Relaxed point defects in ZnSiN2 (Pna21)

Each is one defect in a periodic cell, named by the atoms that it adds and removes. Nearby atoms may have rearranged, and its site needn't be the most stable one. Unless it was free, the lattice is the bulk crystal's, which may come from another functional.

Si in place of one N atom (N31Si17Zn16, charge +7), loosely relaxed in r2SCAN+rVV10:
64
Lattice="-5.2243 -6.2409 5.0137 5.2243 -6.2409 5.0137 -5.2243 6.2409 5.0137" pbc="T T T"
Zn -0.601 -1.058 2.593
Zn -1.977 -3.928 4.168
N -0.115 -3.757 4.179
N -2.927 0.568 4.267
N -0.569 -0.977 4.54
N -3.174 -2.298 4.72
Si -4.998 -2.359 4.886
Zn 2.973 -3.912 4.992
Si 0.421 -2.348 5.018
Zn -4.784 0.786 5.007
Si -4.847 3.901 5.006
Zn 0.459 -5.467 5.053
Si -2.205 -0.755 5.065
Zn -2.287 2.331 5.064
Si -3.232 -3.499 6.005
N -4.734 -2.952 6.643
N 0.261 -2.501 6.737
N -4.891 3.739 6.724
N -2.379 -6.873 6.773
N 2.918 -6.833 6.806
N -2.314 -0.625 6.779
N 3.099 -4.071 7.031
N -4.623 0.903 6.993
N -2.083 2.173 7.031
N 0.516 -5.313 7.067
N -2.13 -4.04 7.139
N -7.236 2.143 7.111
Zn 2.149 -8.604 7.295
Si -5.467 2.316 7.448
Zn -0.382 -7.035 7.538
Si -0.3 -3.872 7.546
Zn -0.438 -0.797 7.5
Si -2.98 0.793 7.545
Zn -3.047 -8.619 7.57
Si 2.184 -5.48 7.575
Si -5.896 -3.676 7.693
Zn -5.72 -0.55 7.65
Si -2.616 -5.584 7.755
Zn -3.026 -1.997 7.879
N -0.358 -10.018 9.214
N -5.544 -3.735 9.305
N -0.315 -3.743 9.259
N -8.205 0.643 9.308
N -2.916 0.604 9.271
N -2.908 -5.616 9.377
N -8.414 -2.162 9.544
N -3.152 -8.404 9.578
N -0.58 -7.169 9.598
N -0.6 -0.977 9.557
N -5.818 -0.939 9.581
Zn 0.295 -11.786 9.694
N -3.195 -2.169 9.73
Zn -4.853 -5.496 10.011
Si -7.491 -0.795 10.048
Si -2.241 -7.065 10.116
Zn -2.151 -3.867 10.077
Si -4.885 -2.312 10.097
Si -2.231 -0.732 10.095
N -2.293 -6.896 11.835
N -4.975 -2.494 11.812
N -4.687 -5.304 12.036
Si -3.044 -5.496 12.49
Si -5.661 -3.921 12.489
Zn -3.143 -8.546 12.567

Si in place of one N atom (N31Si17Zn16, charge -1), loosely relaxed in r2SCAN+rVV10:
64
Lattice="-5.2243 -6.2409 5.0137 5.2243 -6.2409 5.0137 -5.2243 6.2409 5.0137" pbc="T T T"
Zn -0.605 -1.04 2.626
N -2.886 0.596 4.248
N -0.272 -3.746 4.252
N -3.181 -2.199 4.563
N -0.596 -1.005 4.636
Zn -4.805 -5.491 4.721
Zn 0.453 -5.453 5.043
Zn -2.177 -3.921 5.043
Zn 3.061 -3.891 5.039
Si -4.855 -2.351 5.027
Si 0.401 -2.357 5.041
Zn -4.776 0.767 5.031
Zn -2.23 2.354 5.036
Si -4.85 3.913 5.024
Si -2.254 -0.801 5.055
N 2.809 -6.88 6.724
N -4.928 3.662 6.739
N -2.138 -6.883 6.772
N 0.33 -2.489 6.762
N -4.982 -2.421 6.762
N -2.364 -0.623 6.771
Si -4.786 -5.523 6.899
N -7.263 2.185 7.04
N -2.072 2.174 7.043
N 0.58 -5.285 7.06
N -1.94 -4.028 7.06
N 3.035 -3.957 7.083
N -4.661 0.93 7.062
Zn -0.462 -0.779 7.444
Zn 2.161 -8.609 7.544
Zn -3.057 -8.528 7.512
Si 2.241 -5.447 7.529
Si -0.304 -3.877 7.547
Zn -3.076 -2.391 7.515
Zn -5.669 -0.736 7.543
Si -2.998 0.784 7.54
Si -5.597 2.308 7.535
Zn -0.325 -7.03 7.553
Si -2.781 -5.466 7.575
Si -5.747 -3.757 7.577
N -0.327 -9.928 9.194
N -8.059 0.621 9.197
N -2.785 -5.592 9.321
N -0.229 -3.755 9.274
N -5.599 -3.661 9.317
N -2.894 0.627 9.268
N -0.626 -1.034 9.445
N -3.169 -8.391 9.545
N -3.192 -2.186 9.536
N -0.535 -7.188 9.561
N -8.402 -2.121 9.601
N -5.757 -0.913 9.552
Zn -4.778 -5.458 9.857
Si -2.198 -7.025 10.047
Zn -2.133 -3.855 10.032
Si -4.847 -2.31 10.047
Si -2.245 -0.796 10.011
Si -7.42 -0.749 10.051
N -2.311 -6.855 11.765
N -4.908 -2.505 11.761
N -4.661 -5.284 12.022
Si -2.981 -5.45 12.498
Si -5.621 -3.886 12.494
Zn -3.087 -8.497 12.592

Si in place of one N atom (N31Si17Zn16, charge -3), loosely relaxed in r2SCAN+rVV10:
64
Lattice="-5.2243 -6.2409 5.0137 5.2243 -6.2409 5.0137 -5.2243 6.2409 5.0137" pbc="T T T"
Zn -0.793 -1.226 2.725
N -2.885 0.589 4.189
N -0.238 -3.722 4.278
N -3.228 -2.266 4.688
Zn -4.805 -5.497 4.795
Si -2.185 -0.855 4.901
Zn 0.507 -5.449 5.048
Zn -2.146 -3.919 5.033
Zn 3.051 -3.921 5.027
N -0.44 -0.893 4.952
Zn -4.755 0.777 5.032
Zn -2.232 2.341 5.01
Si -4.839 3.925 4.996
Si -4.88 -2.372 5.076
Si 0.44 -2.336 5.096
N 2.601 -6.727 6.493
N -2.42 -0.608 6.679
N -4.815 3.631 6.677
N -2.137 -6.885 6.775
N 0.346 -2.555 6.806
N -5.046 -2.45 6.803
Si -4.903 -5.67 6.996
N -7.254 2.116 7.002
N -2.029 2.196 7.004
N 0.504 -5.282 7.085
N -2 -4.042 7.063
N 3.017 -3.941 7.073
N -4.69 0.97 7.053
Zn -0.494 -0.77 7.335
Zn -3.101 -2.357 7.445
Si -3.005 0.807 7.442
Zn -3.037 -8.536 7.518
Si 2.192 -5.429 7.466
Si -5.625 2.399 7.541
Zn 2.357 -8.548 7.636
Zn -0.307 -7.049 7.563
Si -2.836 -5.489 7.574
Si -0.362 -3.892 7.566
Si -5.769 -3.799 7.6
Zn -5.653 -0.71 7.55
N -2.888 0.659 9.143
N -0.337 -9.942 9.22
N -8.053 0.618 9.224
N -2.761 -5.596 9.321
N -5.585 -3.653 9.339
N -0.254 -3.747 9.28
N -0.619 -1.024 9.391
N -3.185 -2.191 9.466
N -3.136 -8.401 9.557
N -0.529 -7.197 9.583
N -8.384 -2.112 9.573
N -5.738 -0.908 9.57
Zn -4.73 -5.403 9.919
Si -2.266 -0.76 9.908
Zn -2.141 -3.837 10.039
Si -2.188 -7.025 10.061
Si -4.812 -2.301 10.065
Si -7.403 -0.754 10.056
N -2.319 -6.871 11.778
N -4.833 -2.499 11.785
N -4.635 -5.26 12.076
Si -2.973 -5.458 12.517
Si -5.582 -3.87 12.511
Zn -3.088 -8.5 12.594

Si in place of one N atom (N31Si17Zn16, charge +2, atomic moments summing to 0.6 μB), relaxed in r2SCAN+rVV10:
64
Lattice="-5.2243 -6.2409 5.0137 5.2243 -6.2409 5.0137 -5.2243 6.2409 5.0137" pbc="T T T"
N -1.962 2.227 2.047
Zn -0.421 -0.77 2.546
N -0.312 -3.729 4.249
N -3.141 -2.21 4.326
N -2.918 0.612 4.252
N -0.593 -0.945 4.606
Si -4.848 -2.262 4.689
Si -2.29 -0.839 4.936
Zn -4.809 -5.429 5.021
Zn 0.436 -5.434 5.022
Zn -2.202 -3.909 4.978
Zn 3.044 -3.891 5.017
Si 0.368 -2.345 5.026
Zn -4.822 0.77 4.993
Zn -2.226 2.333 5.027
Si -4.859 3.9 5.021
N -2.743 -0.855 6.713
N -2.374 -6.906 6.757
N 2.959 -6.813 6.768
N 0.287 -2.51 6.762
Si -4.399 -1.974 6.811
N -4.963 3.769 6.752
N -4.642 -5.284 7.046
N 0.643 -5.285 7.02
N -1.973 -4.165 7.002
N -4.722 1.015 7.027
N -2.089 2.056 7.018
N -7.3 2.153 7.059
Zn 2.185 -8.579 7.365
Zn -0.454 -6.977 7.395
Zn -3.068 -8.639 7.522
Si -2.985 -5.502 7.529
Si 2.293 -5.433 7.535
Si -0.306 -3.951 7.512
Si -3.091 0.743 7.538
Si -5.645 2.396 7.535
Zn -0.309 -0.805 7.562
Si -5.545 -3.954 7.669
Zn -5.868 -0.481 7.706
Zn -2.455 -2.537 7.927
N -0.335 -9.985 9.212
N -0.32 -3.729 9.243
N -2.946 -5.622 9.257
N -8.154 0.596 9.253
N -2.926 0.6 9.252
N -0.623 -7.123 9.384
N -5.539 -3.77 9.365
N -3.194 -8.426 9.549
N -8.421 -2.191 9.545
N -0.578 -0.944 9.537
N -5.814 -0.935 9.628
N -3.158 -2.178 9.691
Si -2.251 -7.025 9.989
Zn -4.799 -5.495 10.053
Zn -2.159 -3.996 10.097
Si -4.867 -2.347 10.067
Si -7.507 -0.8 10.054
Si -2.222 -0.743 10.072
N -2.352 -6.855 11.738
N -4.982 -2.524 11.78
N -4.702 -5.327 12.059
Zn -3.022 -8.585 12.534
Si -3.036 -5.462 12.539
Si -5.658 -3.943 12.506

Si in place of one N atom (N31Si17Zn16, charge +4, atomic moments summing to 0.6 μB), loosely relaxed in r2SCAN+rVV10:
64
Lattice="-5.2243 -6.2409 5.0137 5.2243 -6.2409 5.0137 -5.2243 6.2409 5.0137" pbc="T T T"
N -1.971 2.234 2.052
Zn -0.403 -0.747 2.544
N -2.923 0.609 4.249
N -0.348 -3.714 4.28
N -0.606 -0.961 4.58
N -3.347 -2.211 4.667
Zn 0.465 -5.373 5.014
Zn -2.208 -3.943 5.043
Zn 3.044 -3.9 5.04
Si 0.367 -2.343 5.045
Si -2.262 -0.789 4.977
Zn -4.779 0.852 5.027
Zn -2.2 2.351 4.971
Zn -4.793 -5.46 5.069
Si -4.861 3.905 5.051
Si -4.442 -1.737 6.206
N -2.738 -0.796 6.701
N -2.378 -6.917 6.796
N 2.941 -6.798 6.775
N 0.282 -2.49 6.776
N -4.975 3.772 6.781
N 0.631 -5.228 7.045
N -2.118 2.05 6.956
N -4.628 -5.277 7.088
N -2.013 -4.13 7.061
N -4.741 1.013 7.068
N -7.308 2.144 7.089
Zn 2.391 -8.588 7.227
Zn -0.487 -6.791 7.189
Zn -3.083 -8.651 7.547
Si 2.29 -5.407 7.546
Si -0.346 -3.889 7.549
Si -3.11 0.752 7.536
Si -2.977 -5.502 7.576
Si -5.534 -3.896 7.583
Zn -0.329 -0.83 7.589
Si -5.645 2.39 7.568
Zn -2.752 -2.513 7.848
Zn -5.784 -0.582 7.757
Si 0.328 -8.611 8.886
N -0.372 -10.116 9.153
N -2.923 0.611 9.248
N -2.844 -5.684 9.294
N -5.478 -3.709 9.328
N -0.314 -3.726 9.278
N -8.16 0.596 9.283
N -3.178 -8.445 9.576
N -8.422 -2.191 9.569
N -0.573 -0.938 9.555
N -3.159 -2.177 9.734
N -5.797 -0.926 9.728
N -0.463 -7.336 9.764
Zn -4.76 -5.508 9.982
Si -2.226 -7.088 10.098
Zn -2.132 -4.007 10.087
Si -4.842 -2.319 10.115
Si -7.525 -0.804 10.073
Si -2.212 -0.725 10.059
N -2.308 -6.874 11.817
N -4.676 -5.387 11.991
N -4.955 -2.519 12.02
Si -5.723 -4.135 12.47
Zn -3.043 -8.588 12.564
Si -3.025 -5.491 12.568

Si in place of one N atom (N31Si17Zn16, charge +6, atomic moments summing to 0.6 μB), loosely relaxed in r2SCAN+rVV10:
64
Lattice="-5.2243 -6.2409 5.0137 5.2243 -6.2409 5.0137 -5.2243 6.2409 5.0137" pbc="T T T"
Zn -0.592 -1.05 2.593
N -0.133 -3.766 4.187
Zn -2.002 -3.941 4.27
N -2.933 0.536 4.276
N -0.579 -0.993 4.542
Zn -4.83 -5.519 4.837
N -3.197 -2.344 4.785
Si -4.997 -2.293 4.901
Zn 0.459 -5.482 5.041
Zn 2.981 -3.911 5
Si 0.417 -2.357 5.017
Zn -4.79 0.804 5.006
Si -4.838 3.899 5.006
Si -2.215 -0.796 5.09
Zn -2.273 2.301 5.079
Si -3.46 -3.636 6.08
N -2.34 -6.875 6.738
N -4.836 -2.688 6.724
N 0.265 -2.494 6.738
N -4.89 3.73 6.727
N 2.916 -6.839 6.808
N -2.284 -0.604 6.796
N 3.1 -4.081 7.042
N -4.616 0.906 7
N 0.517 -5.298 7.058
N -2.136 -4 7.1
N -7.233 2.143 7.103
N -2.058 2.181 7.058
Zn 2.168 -8.618 7.316
Zn -3.038 -8.608 7.546
Zn -0.408 -7.014 7.504
Si -0.332 -3.868 7.535
Zn -0.415 -0.778 7.531
Si -5.485 2.309 7.462
Si -2.767 -5.551 7.643
Si 2.177 -5.488 7.58
Zn -5.684 -0.626 7.587
Si -2.968 0.798 7.554
Si -5.906 -3.633 7.7
Zn -2.996 -2.013 7.85
N -8.15 0.578 9.236
N -0.331 -10 9.264
N -2.943 -5.619 9.303
N -5.535 -3.741 9.309
N -0.325 -3.729 9.252
N -2.905 0.605 9.28
N -0.594 -7.133 9.54
N -8.398 -2.199 9.538
N -3.157 -8.412 9.556
N -5.789 -0.965 9.556
N -0.558 -0.939 9.584
N -3.167 -2.174 9.719
Zn -4.862 -5.505 10.022
Si -7.461 -0.824 10.014
Si -2.257 -7.046 10.055
Zn -2.161 -3.9 10.057
Si -4.856 -2.324 10.1
Si -2.212 -0.735 10.094
N -2.285 -6.898 11.777
N -4.956 -2.497 11.82
N -4.668 -5.299 12.038
Zn -3.139 -8.537 12.549
Si -3.017 -5.51 12.478
Si -5.629 -3.924 12.519

Si in place of one Zn atom (N32Si17Zn15, charge +2), relaxed in r2SCAN+rVV10:
64
Lattice="-5.2243 -6.2409 5.0137 5.2243 -6.2409 5.0137 -5.2243 6.2409 5.0137" pbc="T T T"
N -2.053 2.173 2.014
Zn -0.467 -0.811 2.514
N -0.301 -3.747 4.232
N -2.912 0.626 4.243
N -3.174 -2.177 4.517
N -0.565 -0.944 4.518
Si -4.739 -5.457 4.983
Zn 0.428 -5.461 5.016
Zn -2.15 -3.86 5.005
Zn 2.998 -3.893 5.011
Si -4.82 -2.353 5.021
Si 0.374 -2.344 5.002
Si -2.239 -0.775 5.006
Zn -4.803 0.783 4.985
Zn -2.148 2.329 4.998
Si -4.811 3.915 5.023
N -2.321 -6.874 6.734
N -4.926 -2.493 6.738
N 0.286 -2.493 6.738
N -2.321 -0.617 6.744
N -4.946 3.744 6.74
N 2.903 -6.843 6.752
N -4.647 -5.28 6.791
N -2.054 -4.061 7.022
N -4.666 0.95 7.017
N 0.551 -5.286 7.051
N -7.29 2.158 7.063
N -2.043 2.177 7.052
Zn -3.051 -8.592 7.513
Zn 2.177 -8.581 7.499
Zn -0.425 -7.023 7.5
Si -2.962 -5.464 7.476
Si 2.22 -5.451 7.528
Si -5.618 -3.877 7.476
Si -0.386 -3.885 7.514
Zn -3.039 -2.337 7.518
Zn -5.656 -0.766 7.491
Zn -0.442 -0.78 7.458
Si -3.003 0.782 7.507
Si -5.61 2.332 7.51
N -2.921 -5.633 9.207
N -5.468 -3.749 9.201
N -0.32 -3.669 9.246
N -2.909 0.635 9.245
N -0.182 -10.169 9.31
N -8.315 0.597 9.309
N -3.179 -8.429 9.538
N -0.577 -7.253 9.52
N -8.383 -2.189 9.535
N -5.798 -0.939 9.529
N -3.132 -2.142 9.551
N -0.444 -0.738 9.616
Si -2.242 -7.034 10.006
Zn -4.793 -5.474 9.993
Zn -2.189 -3.904 10.022
Si -4.823 -2.336 10.007
Si -7.45 -0.821 10.035
Si -2.236 -0.727 10.043
N -2.327 -6.854 11.752
N -4.934 -2.523 11.753
N -4.673 -5.313 12.023
Zn -3.051 -8.586 12.511
Si -3.02 -5.466 12.498
Si -5.599 -3.932 12.498

One Zn vacancy (N80Si40Zn39, charge -2), relaxed in r2SCAN+rVV10:
159
Lattice="0 12.4818 0 5.2243 6.2409 -10.0274 -10.4487 6.2409 -5.0137" pbc="T T T"
N -2.317 11.866 -13.297
N -4.936 16.227 -13.299
N -2.32 18.107 -13.299
N -4.928 22.452 -13.305
N -2.053 14.655 -13.003
N -4.66 19.671 -12.998
N -2.047 20.895 -13.002
N -4.661 13.433 -12.907
Zn -5.635 11.75 -12.632
Zn -3.052 10.149 -12.543
Zn -0.447 11.699 -12.541
Si -3.022 13.263 -12.538
Si -5.587 14.8 -12.542
Si -0.388 14.819 -12.535
Zn -3.056 16.369 -12.541
Zn -5.656 17.939 -12.539
Zn -0.434 17.94 -12.531
Si -2.992 19.504 -12.526
Si -5.603 21.068 -12.532
Si -0.375 21.055 -12.526
N -0.288 8.734 -10.792
N -2.876 13.094 -10.785
N 2.314 13.095 -10.793
N -5.539 15.008 -10.785
N -0.303 14.979 -10.798
N -2.905 19.341 -10.79
N 2.31 19.324 -10.799
N -5.518 21.225 -10.796
N -3.174 10.308 -10.499
N 2.061 10.297 -10.49
N -5.79 11.53 -10.518
N -0.554 11.52 -10.499
N 2.023 16.539 -10.498
N -3.184 16.552 -10.497
N -5.79 17.789 -10.501
N -0.574 17.771 -10.498
Zn -4.787 13.262 -10.074
Zn 3.143 8.521 -10.027
Zn -2.176 8.588 -10.028
Si -4.851 10.149 -10.031
Si 0.395 10.131 -10.023
Si -7.45 11.7 -10.034
Si -2.224 11.698 -10.021
Si 2.998 11.697 -10.023
Zn 0.43 13.252 -10.035
Zn -7.405 14.828 -10.027
Zn -2.187 14.821 -10.033
Zn 3.054 14.833 -10.038
Si -4.858 16.39 -10.019
Si 0.367 16.375 -10.024
Si -7.463 17.945 -10.023
Si -2.241 17.94 -10.019
Si 3.015 17.927 -10.037
Zn -4.797 19.505 -10.018
Zn 0.451 19.489 -10.024
Zn -7.408 21.068 -10.026
N 2.885 5.618 -8.297
N -4.934 9.978 -8.293
N 0.289 9.973 -8.287
N -7.546 11.866 -8.296
N -2.319 11.858 -8.285
N 2.897 11.864 -8.288
N -4.939 16.226 -8.281
N 0.279 16.218 -8.289
N -7.552 18.108 -8.3
N -2.328 18.106 -8.285
N -4.67 7.189 -7.987
N 0.558 7.185 -7.991
N -7.279 8.426 -8.016
N -2.054 8.411 -7.991
N 3.173 8.411 -7.989
N -4.664 13.428 -8.007
N 0.558 13.428 -8.001
N -7.277 14.656 -7.992
N -2.056 14.651 -7.994
N 3.174 14.651 -7.999
Si -3.001 7.021 -7.51
Si 2.237 7.018 -7.521
Si -5.62 8.585 -7.51
Si -0.382 8.578 -7.514
Zn -8.281 10.134 -7.515
Zn -3.057 10.136 -7.519
Zn 2.187 10.125 -7.528
Zn -5.662 11.706 -7.528
Zn -0.431 11.7 -7.514
Si -8.217 13.261 -7.516
Si -2.997 13.257 -7.519
Si 2.229 13.262 -7.52
Si -5.605 14.82 -7.518
Si -0.385 14.819 -7.518
Zn -8.277 16.392 -7.508
Zn -3.057 16.376 -7.519
Zn 2.18 16.382 -7.534
Zn -5.687 17.949 -7.491
Zn -0.437 17.945 -7.517
Si -8.218 19.507 -7.486
N -8.015 6.864 -5.821
N -2.909 6.854 -5.777
N 2.316 6.858 -5.783
N -5.522 8.748 -5.781
N -0.293 8.743 -5.779
N -8.115 13.101 -5.782
N -2.903 13.092 -5.785
N 2.317 13.101 -5.789
N -5.51 14.976 -5.782
N -0.29 14.983 -5.789
N 2.048 4.071 -5.503
N -0.567 5.292 -5.492
N -8.399 10.322 -5.487
N -3.175 10.305 -5.486
N 2.044 10.311 -5.494
N -5.781 11.534 -5.489
N -0.563 11.532 -5.49
N -8.4 16.546 -5.484
N -3.169 16.54 -5.486
N -5.782 17.752 -5.467
Si 0.381 3.899 -5.013
Si -2.236 5.455 -5.005
Zn -4.819 7.011 -5.018
Zn 0.436 7.011 -5.009
Zn -7.486 8.552 -5.01
Zn -2.18 8.581 -5.006
Si -10.08 10.128 -5.018
Si -4.85 10.134 -5.009
Si 0.378 10.142 -5
Si -7.454 11.7 -5.009
Si -2.23 11.697 -5.003
Zn -10.004 13.259 -5.003
Zn -4.789 13.256 -5.013
Zn 0.436 13.257 -4.994
Zn -7.408 14.838 -5.011
Zn -2.168 14.816 -5.004
Si -10.086 16.396 -5.021
Si -4.841 16.372 -5.001
Si -7.484 17.97 -5.015
N -4.923 3.726 -3.266
N 0.291 3.737 -3.291
N -2.323 5.617 -3.272
N -4.931 9.977 -3.273
N 0.287 9.978 -3.272
N -2.316 11.859 -3.276
N -4.663 7.186 -2.98
N 0.563 7.182 -2.986
N -2.049 8.408 -2.978
N -4.662 13.42 -2.981
N 0.569 13.436 -2.993
N -2.047 14.642 -2.991
Si -0.37 2.339 -2.468
Zn -3.03 3.876 -2.487
Zn -0.432 5.447 -2.488
Si -2.994 7.016 -2.499
Si -0.375 8.578 -2.494
Zn -3.038 10.142 -2.493
Si -2.985 13.255 -2.501
Zn -0.405 11.745 -2.428
N -0.325 2.588 -0.805
N -0.275 8.711 -0.764
N -0.552 5.327 -0.456
N -0.615 11.441 -0.497
